Relaxed structures: amorphous Ta71Zr23Si6 oxide

A learned potential made each cell by melting and quenching, and DFT then relaxed it at 0 K.

A cell of the glass, with its volume free (O73Si2Ta22Zr7), relaxed in r2SCAN+rVV10:
104
Lattice="11.1204 0 0 0 11.1204 0 0 0 11.1204" pbc="T T T"
O 8.738 0.951 0.136
O 4.541 0.855 0.192
O 5.281 6.657 0.162
Zr 3.516 10.009 0.212
O 8.817 7.115 0.338
O 2.598 5.74 0.364
Ta 1.144 6.926 0.406
Si 9.435 8.605 0.458
O 2.091 8.683 0.465
O 1.858 2.786 0.902
O 10.93 5.579 0.918
Ta 0.622 1.171 1.044
Ta 3.606 2.236 1.197
O 10.788 8.203 1.251
O 8.306 9.478 1.264
O 0.007 10.587 1.33
O 2.454 0.453 1.515
O 5.089 9.778 1.501
O 8.264 3.562 1.738
Ta 9.27 5.317 1.728
O 7.222 5.849 1.708
O 6.891 0.673 1.964
Ta 8.471 1.801 2.026
O 4.576 3.79 1.964
O 10.405 1.928 2.094
Ta 6.742 9.895 2.301
O 1.688 7.299 2.527
Zr 0.796 9.294 2.722
O 6.435 8.112 2.986
O 9.078 6.677 3.131
O 3.603 1.958 3.175
O 10.358 4.488 3.19
O 2.755 9.762 3.369
O 2.71 5.025 3.707
Ta 7.095 6.494 3.65
O 0.8 0.281 3.756
O 8.233 1.87 3.863
Ta 4.358 3.995 3.868
O 5.407 5.541 3.941
Si 2.13 6.545 3.865
Ta 2.783 0.343 4.024
O 10.768 8.773 4.187
O 7.227 10.269 4.194
O 7.86 4.689 4.308
O 1.031 2.769 4.528
O 5.918 3.007 4.704
O 0.744 6.295 4.691
Ta 0.076 4.422 4.847
O 3.128 7.468 4.772
O 4.392 0.189 5.012
O 7.773 7.266 5.235
O 9.632 0.268 5.301
Ta 7.887 3.178 5.29
Zr 9.785 7.44 5.326
Ta 0.056 1.32 5.353
O 3.56 3.002 5.526
O 9.882 2.965 5.483
O 1.931 0.499 5.924
Ta 7.911 10.648 5.865
Zr 5.102 1.67 6.122
O 10.09 5.485 6.065
O 7.159 1.306 6.291
O 3.927 5.424 6.328
O 9.117 9.219 6.457
Ta 3.457 7.288 6.634
O 1.241 4.328 6.754
O 6.61 9.846 7.033
O 7.545 3.849 7.063
O 3.122 9.258 7.121
O 11.093 1.542 7.24
Ta 3.117 3.945 7.277
O 1.862 6.911 7.355
O 10.48 7.657 7.432
O 4.358 0.464 7.72
O 5.091 7.604 7.676
O 4.745 2.92 7.804
Ta 2.512 10.846 7.756
Zr 0.164 5.822 8.024
O 0.627 10.159 7.991
Ta 10.119 9.358 8.201
O 8.973 10.998 8.176
O 2.231 2.292 8.329
O 9.264 5.465 8.499
Ta 5.965 8.972 8.632
Ta 0.386 2.451 8.838
O 3.219 5.079 8.79
Ta 8.033 4.19 8.9
O 9.286 2.597 8.984
O 0.372 4.208 9.306
Zr 4.98 1.515 9.42
O 6.518 11.049 9.432
Ta 8.158 0.989 9.528
O 6.842 2.423 9.49
O 6.341 5.159 9.458
O 7.174 7.93 9.593
O 2.669 10.995 9.627
O 0.62 6.939 9.765
O 4.589 9.23 9.83
O 9.739 9.186 10.074
O 0.242 1.293 10.316
Zr 4.182 5.154 10.504
O 4.242 3.137 10.61
O 8.35 4.796 10.833
Ta 7.083 6.351 10.872

A cell of the glass, with its volume free (O73Si2Ta22Zr7), relaxed in r2SCAN+rVV10:
104
Lattice="11.1244 0 0 0 11.1244 0 0 0 11.1244" pbc="T T T"
O 1.987 2.42 0.042
Ta 10.386 4.864 0.031
O 6.553 3.82 0.283
Ta 7.602 10.945 0.274
Ta 1.636 7.139 0.435
O 9.97 3.054 0.549
O 2.883 10.626 0.456
O 5.291 6.956 0.659
O 1.191 5.25 0.806
O 5.727 0.146 0.916
O 0.666 8.647 0.97
Ta 2.578 3.811 1.094
Ta 6.621 8.201 1.145
O 4.2 2.512 1.303
Ta 4.033 0.581 1.463
O 8.248 1.242 1.464
O 8.034 9.61 1.486
Ta 0.954 10.458 1.533
O 7.946 7.001 1.689
O 2.916 7.274 1.719
Si 9.076 2.591 1.784
O 9.899 5.518 1.765
Ta 5.783 3.698 1.988
O 4.096 4.722 2.184
O 7.982 3.687 2.354
O 10.539 10.804 2.415
O 2.027 0.781 2.48
O 1.57 3.545 2.717
O 5.605 8.567 2.729
O 6.349 5.37 2.838
Ta 8.345 5.584 2.917
Zr 4.568 6.645 2.88
O 10.004 2.253 3.055
O 4.246 10.896 3.143
O 5.726 2.475 3.402
O 1.832 9.573 3.358
O 7.189 10.88 3.489
Zr 9.071 0.296 3.748
O 9.7 4.802 4.137
Zr 0.251 3.355 4.207
O 2.895 6.716 4.183
Ta 2.154 0.296 4.397
Ta 5.69 10.254 4.372
O 8.091 6.665 4.597
O 0.704 1.419 4.791
O 5.372 6.723 4.777
Ta 2.193 8.317 4.831
O 3.351 1.574 4.859
O 9.696 9.953 4.92
O 0.944 5.175 5.097
O 0.355 7.778 5.118
O 4.018 4.173 5.192
O 8.816 1.532 5.291
Ta 5.062 2.564 5.315
O 6.635 8.908 5.316
O 3.727 9.62 5.335
O 5.679 0.632 5.405
Si 6.74 7.275 5.423
O 6.78 3.432 5.677
Zr 10.308 6.066 5.659
O 1.357 10.082 5.884
Zr 2.797 5.37 6.151
O 10.21 3.618 6.255
Ta 10.682 9.391 6.397
Ta 8.327 2.82 6.587
O 2.629 7.59 6.617
O 9.578 7.772 6.735
O 6.884 7.005 6.994
O 4.588 2.232 7.128
O 1.728 3.867 7.085
O 7.259 1.471 7.497
O 10.114 10.809 7.469
O 10.753 5.674 7.64
Zr 3.491 9.335 7.591
O 8.015 4.286 7.937
O 7.683 9.93 7.881
O 4.959 10.662 7.876
Ta 0.185 3.304 7.954
O 3.679 5.534 8.027
O 9.58 2.117 8.176
O 0.299 8.621 8.204
Ta 8.611 0.336 8.472
O 1.108 1.716 8.527
Zr 6.82 8.288 8.542
Ta 5.341 1.294 8.595
O 4.694 8.074 8.644
Ta 10.288 7.248 8.659
O 2.331 10.38 8.796
O 5.839 3.152 9.112
O 8.586 7.641 9.283
O 6.117 6.092 9.448
Ta 7.052 4.471 9.549
O 0.192 4.081 9.629
Ta 4.148 6.285 9.612
O 6.891 0.718 9.743
O 3.917 1.216 9.843
Ta 1.987 0.759 9.876
O 2.63 7.468 10.02
O 9.123 10.902 10.224
O 8.726 5.104 10.375
O 11.011 6.686 10.373
O 6.643 9.179 10.573
O 3.464 4.951 10.771
O 0.543 0.169 11.004

A cell of the glass, with its volume free (O73Si2Ta22Zr7), relaxed in r2SCAN+rVV10:
104
Lattice="11.178 0 0 0 11.178 0 0 0 11.178" pbc="T T T"
Ta 8.069 1.379 0.067
O 10.498 6.236 0.137
Si 4.949 9.146 0.186
O 3.486 9.844 0.182
O 0.602 2.532 0.272
O 8.216 7.294 0.266
O 2.599 5.908 0.444
Zr 0.891 4.805 0.516
O 7.888 3.314 0.578
Ta 10.06 8.102 0.69
O 3.174 1.529 0.838
Ta 4.408 5.962 0.822
O 6.496 5.498 0.926
Ta 1.729 9.591 0.895
O 4.693 3.881 0.993
O 7.159 0.206 1.143
Ta 11.143 1.008 1.108
Zr 8.599 5.384 1.143
O 10.249 4.103 1.518
O 8.969 9.546 1.523
O 9.352 1.651 1.603
O 5.692 9.173 1.665
O 2.078 3.758 1.994
O 0.105 8.621 2.123
Ta 3.877 2.608 2.17
O 2.568 8.487 2.246
O 1.086 10.955 2.217
Ta 7.305 9.831 2.295
O 5.522 1.724 2.426
O 1.018 6.1 2.392
O 9.26 6.976 2.404
O 4.493 6.288 2.721
O 0.027 1.813 3.057
Ta 9.567 3.099 3.097
O 8.498 4.807 3.231
O 7.87 2.227 3.498
Ta 1.808 4.807 3.579
Ta 1.234 7.934 3.58
Si 6.485 1.457 3.716
O 3.008 1.638 3.655
O 3.861 4.088 3.771
O 7.768 8.634 3.814
O 6.882 11.001 3.813
O 11.039 4.49 3.879
Zr 1.394 0.48 4.207
Ta 8.705 6.658 4.225
O 1.472 9.62 4.414
O 6.76 6.208 4.535
O 2.306 6.462 4.509
O 10.707 7.5 4.541
Ta 4.914 5.882 4.582
O 5.583 1.883 4.953
O 9.608 2.942 5.122
O 1.624 3.65 5.185
O 8.856 0.017 5.498
Zr 3.818 2.693 5.53
O 4.419 7.395 5.567
Ta 7.725 9.623 5.591
O 0.12 0.952 5.711
O 9.431 5.573 5.656
Ta 10.992 4.395 5.873
O 2.567 0.977 6.008
O 8.647 7.989 5.958
O 4.516 4.705 6.06
O 6.012 9.483 6.12
Ta 9.415 1.543 6.445
O 1.448 8.195 6.732
O 0.566 5.773 6.796
Zr 10.651 7.575 6.754
Ta 3.125 7.499 7.005
Ta 1.268 1.708 7.217
O 7.743 1.997 7.184
O 10.876 3.023 7.24
O 4.862 2.522 7.266
O 2.442 3.158 7.415
O 7.952 9.972 7.694
O 10.467 9.381 7.762
O 10.255 0.807 8.034
O 3.118 5.988 8.024
O 5.437 0.2 8.147
O 3.979 8.71 8.093
O 9.711 6.738 8.347
Zr 5.848 9.43 8.263
Ta 6.249 1.819 8.417
Zr 4.005 4.176 8.414
O 6.826 7.57 8.581
O 6.179 3.863 8.712
O 1.74 0.927 8.814
Ta 9.411 10.417 8.891
O 7.922 0.69 9.404
Ta 8.291 6.993 9.489
O 3.995 2.383 9.606
O 7.962 5.169 10.043
O 1.974 3.856 10.052
O 4.773 5.178 10.131
O 9.263 8.851 10.063
Ta 2.333 1.976 10.334
O 5.927 9.741 10.261
O 6.327 2.098 10.439
Ta 6.339 4.1 10.649
O 9.818 0.339 10.852
O 0.542 8.675 10.919
O 1.249 0.115 11.055
O 4.739 7.575 11.125

A cell of the glass, with its volume free (O71SiTa22Zr7), relaxed in r2SCAN+rVV10:
101
Lattice="11.2727 0 0 0 11.2727 0 0 0 11.2727" pbc="T T T"
O 5.137 3.018 0.016
O 7.463 4.579 0.066
O 1.5 6.293 0.323
O 0.523 9.414 0.338
Zr 4.443 0.99 0.408
Si 2.294 4.889 0.492
O 2.595 1.37 0.617
Ta 0.744 1.985 0.563
O 7.542 1.812 0.714
O 10.259 7.484 0.712
Ta 9.667 9.303 0.739
O 10.173 2.424 1.046
O 5.284 8.343 1.013
O 1.338 3.742 1.079
Ta 6.6 3.412 1.162
Ta 0.811 7.683 1.398
O 9.632 11.103 1.51
O 3.428 5.158 1.646
O 2.583 8.513 1.661
Ta 8.892 1.483 2.072
O 4.491 10.792 2.06
O 5.297 1.849 2.229
O 8.502 8.828 2.294
O 0.726 1.093 2.411
Ta 4.194 8.889 2.488
O 11.023 9.011 2.631
O 5.818 4.523 2.654
O 7.769 3.163 2.842
O 0.824 6.689 3.022
O 7.461 0.403 3.09
Ta 4.181 5.419 3.341
O 4.753 7.137 3.33
Ta 5.658 0.464 3.469
O 9.765 1.906 3.813
Ta 9.538 8.949 3.834
O 5.743 9.642 3.794
Ta 0.091 0.622 4.092
O 0.043 4.197 4.186
O 3.236 8.963 4.214
Ta 6.777 3.881 4.388
O 2.564 5.292 4.39
O 9.927 10.632 4.578
O 4.105 0.225 4.721
Ta 0.352 5.97 4.735
O 7.636 5.438 4.764
O 10.257 7.385 4.768
O 7.953 8.372 4.875
O 1.359 10.747 4.876
O 5.886 2.009 4.991
O 5.019 4.599 4.97
O 3.046 2.793 5.114
O 0.318 1.876 5.446
Ta 10.178 3.232 5.47
O 8.173 2.962 5.587
Ta 6.298 9.245 5.565
Ta 2.846 9.952 5.736
O 7.11 10.847 5.865
O 10.066 5.222 6
Ta 4.119 1.626 6.102
Ta 2.871 4.482 6.204
Zr 8.475 6.748 6.195
O 1.383 6.262 6.281
O 6.337 7.523 6.515
O 4.672 9.644 6.572
O 2.136 8.648 6.834
O 3.046 0.323 7.035
Zr 7.428 1.487 6.977
O 1.407 3.785 7.083
O 3.716 5.862 7.237
O 10.231 2.929 7.328
O 4.047 3.216 7.33
O 9.234 8.431 7.274
O 5.541 0.953 7.423
O 7.7 5.912 7.806
O 8.628 0.201 7.929
O 0.19 10.553 7.995
Ta 2.039 7.151 8.139
Ta 9.704 9.985 8.164
Zr 5.455 6.854 8.279
O 7.358 2.813 8.447
Ta 0.062 4.006 8.628
Zr 4.51 10.805 8.656
O 1.058 5.637 8.797
O 5.784 9.127 8.789
O 5.617 4.889 9.028
O 3.635 7.492 9.071
O 0.941 8.264 9.168
Zr 7.749 4.571 9.279
O 9.748 4.678 9.341
Zr 4.315 3.446 9.391
O 4.222 1.402 9.604
O 2.747 10.335 9.576
Ta 0.935 10.145 9.83
O 0.651 2.932 9.973
O 9.947 9.687 9.98
O 6.49 7.085 10.052
O 2.987 4.47 10.372
O 0.4 0.527 10.605
Ta 6.212 8.826 10.706
O 5.283 10.631 10.672
O 7.895 9.371 11.179

A cell of the glass, with its volume free (O68Si2Ta20Zr7), relaxed in r2SCAN+rVV10:
97
Lattice="11.1382 0 0 0 11.1382 0 0 0 11.1382" pbc="T T T"
O 8.788 7.644 0.166
O 1.169 0.979 0.426
O 3.229 4.507 0.442
Zr 6.979 6.755 0.523
O 9.73 2.078 0.695
O 2.807 9.779 0.664
O 2.33 7.11 0.817
O 5.065 0.238 0.885
Ta 2.895 0.467 1.203
Ta 4.795 3.75 1.336
O 5.914 5.242 1.278
Ta 1.437 5.436 1.313
O 0.748 3.564 1.5
O 11.082 6.423 1.933
Ta 0.038 1.907 1.986
O 3.769 2.12 1.973
O 6.617 8.148 1.953
O 6.275 2.532 2.364
Ta 5.532 0.832 2.655
O 1.638 0.922 2.742
O 10.227 0.309 2.868
O 2.2 5.163 3.038
O 6.775 10.674 3.118
O 3.786 10.974 3.069
O 4.706 4.275 3.452
O 8.583 7.396 3.488
O 10.933 8.836 3.49
Ta 10.375 6.912 3.63
Ta 7.233 8.815 3.569
O 10.72 2.639 3.716
O 8.159 3.357 3.937
O 10.014 5.097 4.035
Ta 10.442 10.387 4.372
Ta 2.734 0.792 4.468
O 5.099 1.516 4.501
Zr 6.293 3.492 4.512
Si 9.658 3.599 4.45
Zr 3.075 4.465 4.636
O 8.645 9.746 4.697
O 2.376 2.56 4.832
O 6.089 8.121 4.805
O 1.237 10.876 5.01
O 11.062 6.94 5.383
O 6.6 5.126 5.726
O 2.688 6.092 5.667
O 3.693 0.13 6.047
O 9.434 0.656 6.015
O 7.027 2.016 6.008
O 9.661 3.38 6.1
O 4.687 3.496 6.167
O 10.708 9.53 6.276
Ta 5.456 0.818 6.436
Zr 6.569 7.108 6.527
O 3.114 8.745 6.534
O 6.632 10.588 6.538
O 8.431 7.909 6.685
Zr 1.548 9.877 7.049
Ta 8.654 2.067 7.073
Zr 8.7 10.001 7.064
O 4.732 6.17 7.231
Zr 10.418 7.354 7.186
Ta 2.938 7.031 7.321
O 1.535 0.74 7.534
Ta 5.54 4.427 7.594
O 1.139 7.856 7.716
O 5.77 8.415 7.782
O 7.203 3.403 8.015
O 2.075 5.345 8.045
O 5.209 1.43 8.22
O 7.036 5.794 8.224
O 8.494 0.568 8.316
O 9.827 5.808 8.348
O 10.063 9.035 8.474
O 9.331 2.884 8.957
O 4.366 4.249 9.022
Ta 8.464 4.719 8.999
O 7.802 9.228 9.174
O 1.936 10.032 9.198
O 1.743 2.781 9.304
O 3.142 7.506 9.318
Si 6.2 8.886 9.25
Ta 1.528 0.839 9.389
O 10.806 0.68 9.499
Ta 2.445 4.445 9.604
O 5.433 10.258 9.653
Ta 5.364 0.971 10.127
Ta 9.12 1.249 10.267
O 5.951 7.699 10.329
Ta 9.534 8.996 10.322
O 3.336 0.959 10.398
O 7.222 1.235 10.457
O 1.01 5.249 10.546
Ta 2.133 8.437 10.629
O 8.075 5.105 10.715
O 0.242 8.546 10.723
O 5.281 2.778 10.966
O 9.18 10.629 11.133

A cell of the glass, with its volume free (O73Si2Ta22Zr7), relaxed in r2SCAN+rVV10:
104
Lattice="11.2539 0 0 0 11.2539 0 0 0 11.2539" pbc="T T T"
O 4.634 0.874 0.29
O 6.786 11.067 0.36
O 3.202 3.202 0.451
O 9.166 9.179 0.5
Ta 4.602 4.343 0.73
O 10.986 7.542 0.663
O 3.838 6.006 0.805
O 9.604 1.56 0.909
O 4.338 9.532 0.979
Ta 8.643 11.076 1.004
Zr 1.883 6.847 1.136
O 6.057 3.058 1.32
O 2.004 0.77 1.71
Ta 0.229 1.242 1.847
Ta 5.778 1.281 1.772
O 0.231 3.292 1.76
O 10.696 10.699 1.761
Ta 10.254 8.677 2.242
O 7.618 1.079 2.434
O 8.408 9.997 2.598
O 8.848 7.462 2.726
Ta 4.534 9.134 2.731
O 1.718 5.487 2.785
O 0.781 7.96 2.804
O 3.298 7.682 2.877
O 6.142 8.169 2.88
O 5.788 10.767 2.894
O 4.371 1.734 2.997
O 4.486 4.367 2.956
Ta 0.526 4.093 3.388
O 10.495 5.609 3.546
O 0.002 1.714 3.704
Si 3.809 3.055 3.708
O 6.926 5.523 3.659
O 2.222 3.189 4.013
Ta 7.459 7.309 4.001
O 3.585 10.233 4.03
Ta 7.391 10.989 4.044
O 10.244 9.315 4.056
Zr 1.963 7.034 4.371
O 8.895 0.713 4.723
Ta 5.394 5.155 4.815
O 10.43 3.722 4.923
O 7.56 9.271 5.062
O 6.228 0.631 5.232
O 4.407 3.314 5.207
O 5.737 7.07 5.232
O 1.194 9.821 5.247
O 1.108 5.292 5.281
Ta 10.244 1.792 5.411
O 3.599 5.771 5.352
Ta 10.354 5.771 5.446
O 8.741 6.798 5.449
Si 11.02 9.113 5.428
O 0.158 7.496 5.572
O 3.038 8.172 5.733
Ta 3.007 10.191 5.81
O 0.022 0.558 6.249
Zr 2.561 4.141 6.322
O 6.212 4.664 6.372
O 3.34 0.792 6.451
O 10.005 9.456 6.628
O 1.218 2.704 6.666
O 4.703 9.794 6.703
O 9.09 2.554 6.824
Zr 4.642 7.716 6.992
Zr 5.521 0.723 7.118
Ta 8.144 9.366 7.059
O 10.161 5.05 7.241
O 6.698 8.136 7.396
O 7.47 10.991 7.374
Ta 1.466 1.055 7.636
O 1.931 10.393 7.723
O 3.893 3.881 7.813
O 6.167 2.449 7.928
O 1.798 5.276 7.897
Ta 9.018 3.789 8.22
Ta 5.612 4.241 8.311
O 5.321 6.278 8.361
O 3.141 8.066 8.426
O 7.614 5.008 8.557
O 11.121 1 8.695
O 8.656 8.617 8.822
O 5.359 11.179 8.985
O 2.416 1.763 9.09
O 10.847 6.705 9.227
Zr 7.047 7.184 9.243
Ta 0.616 5.189 9.289
O 10.684 3.659 9.379
Ta 2.071 9.183 9.441
O 8.544 2.536 9.593
O 0.168 9.204 9.624
Ta 10.079 1.546 10.156
O 5.952 8.643 10.157
O 3.128 10.599 10.229
O 5.418 4.34 10.259
Ta 9.939 8.064 10.319
O 9.189 11.182 10.33
O 8.492 6.797 10.548
Ta 5.219 10.319 10.597
O 1.386 5.426 10.933
Zr 2.661 1.331 11.047
O 0.585 1.54 11.098
O 2.262 8.239 11.055
